Relaxed point defects in Zr4N5 (C2/m)

Each is one defect in a periodic cell, named by the atoms that it adds and removes. Nearby atoms may have rearranged, and its site needn't be the most stable one. Unless it was free, the lattice is the bulk crystal's, which may come from another functional.

One interstitial Cl atom (ClN40Zr32), relaxed in r2SCAN with the lattice free:
73
Lattice="4.4129 6.4572 -6.8955 -8.8258 0 13.7909 10.8584 0 -0.084" pbc="T T T"
Zr 10.988 4.854 -4.724
Zr 5.54 6.453 -4.724
N 4.11 4.844 -4.314
N 5.728 3.242 -2.61
N 11.16 4.844 -2.639
Zr 9.724 3.24 -2.223
Zr 4.283 4.854 -2.23
Zr 9.731 6.453 -2.23
N 8.386 1.635 -1.325
N 2.976 3.234 -1.321
N 8.429 4.847 -1.327
Zr 1.434 1.626 -0.787
Zr 6.868 3.247 -0.833
Zr 1.441 4.853 -0.786
N 10.85 3.244 -0.087
N -0.002 0.009 0.019
N 5.448 1.632 -0.019
N 5.433 4.849 -0.017
Zr 9.433 1.636 0.745
Zr 4.021 3.236 0.747
Zr 3.98 0.003 0.792
Zr 9.432 4.864 0.803
N 7.876 3.238 1.247
N 2.532 4.852 1.241
N 7.885 0.014 1.264
N 2.478 1.613 1.293
Zr 6.574 1.614 2.152
Zr 1.226 3.201 2.212
Zr 6.538 4.846 2.176
N 5.125 3.227 2.523
N 0.003 4.81 2.471
N 5.159 0.006 2.572
N -0.273 1.642 2.583
Cl -2.207 5.594 3.461
N 1.286 0.006 4.266
N 6.718 1.643 4.255
N 1.319 3.227 4.314
N 6.441 4.81 4.366
Zr 5.219 3.201 4.626
Zr -0.129 1.614 4.686
Zr -0.093 4.846 4.661
N 3.967 1.613 5.545
N -1.441 0.014 5.574
N -1.431 3.238 5.591
N 3.913 4.852 5.597
Zr 2.465 0.003 6.046
Zr -2.988 4.864 6.035
Zr -2.988 1.636 6.092
Zr 2.424 3.236 6.091
N -4.412 0.009 6.903
N 0.997 1.632 6.857
N -4.406 3.244 6.925
N 1.011 4.849 6.855
Zr -0.395 0.013 7.644
Zr 5.01 1.626 7.625
Zr 5.003 4.853 7.623
Zr -0.423 3.247 7.671
N 3.402 0.097 7.988
N -1.941 1.635 8.163
N 3.468 3.234 8.158
N -1.984 4.847 8.164
Zr 2.144 1.633 9.04
Zr -3.204 0.018 9.082
Zr -3.28 3.24 9.061
N 0.715 0.013 9.431
N 0.717 3.242 9.447
N -4.683 1.602 9.474
N -3.096 0.013 11.198
N 2.302 1.602 11.154
Zr 0.823 0.018 11.546
Zr -4.525 1.633 11.589
N -5.783 0.097 12.64
Zr -1.986 0.013 12.984
